Relaxed point defects in ZrCeC2 (R-3m)

Each is one defect in a periodic cell, named by the atoms that it adds and removes. Nearby atoms may have rearranged, and its site needn't be the most stable one. Unless it was free, the lattice is the bulk crystal's, which may come from another functional.

One C vacancy (C23Ce12Zr12, net moment 1 μB), relaxed in r2SCAN:
47
Lattice="-6.9392 2.0032 -5.8209 -1.7348 -7.0111 -5.8209 -3.4696 -8.0127 5.8209" pbc="T T T"
Ce -6.945 -6.009 -8.795
C -6.957 -8.01 -7.152
C -5.236 -4.999 -7.165
C -6.947 -2.035 -7.165
Zr -10.41 -10.055 -5.827
Zr -8.678 -7.162 -5.752
Zr -5.232 -6.997 -5.832
Zr -6.806 -3.929 -5.758
C -10.393 -12.01 -4.483
C -8.66 -8.994 -4.503
C -6.954 -6.002 -4.537
C -3.455 -6.02 -4.48
C -8.675 -3.021 -4.537
C -5.228 -3.019 -4.504
C -6.941 0.017 -4.48
C -5.152 -8.984 -4.444
Ce -3.479 -8.018 -2.994
Ce -8.675 -5.009 -2.955
Ce -1.737 -5.013 -2.974
Ce -8.665 -11.013 -2.893
Ce -5.193 -11.009 -2.888
Ce -10.417 -8.023 -2.888
Ce -6.926 -8.007 -2.888
Ce -5.204 -5.011 -2.898
Ce -6.942 -2.001 -2.898
Ce -3.471 -2.004 -2.901
C -1.724 -0.995 -1.352
C -5.213 -13.007 -1.339
C -6.921 -10.005 -1.323
C -3.453 -9.996 -1.323
C -8.667 -7.026 -1.339
C -5.178 -7.007 -1.323
C -6.95 -4.012 -1.333
C -3.476 -4.023 -1.331
Zr -6.904 -12.013 0.001
Zr -8.651 -8.987 0.001
Zr -5.172 -8.995 0.001
Zr -6.973 -5.991 -0.006
Zr -5.208 -3.007 0
Zr -1.736 -3.036 -0.012
Zr -3.603 -5.938 0.069
C -3.475 -8.016 1.298
C -5.18 -5.006 1.318
C -5.222 -11.088 1.39
C -7.01 -7.993 1.39
Ce -5.218 -7.013 2.933
Zr -3.49 -8.024 5.789
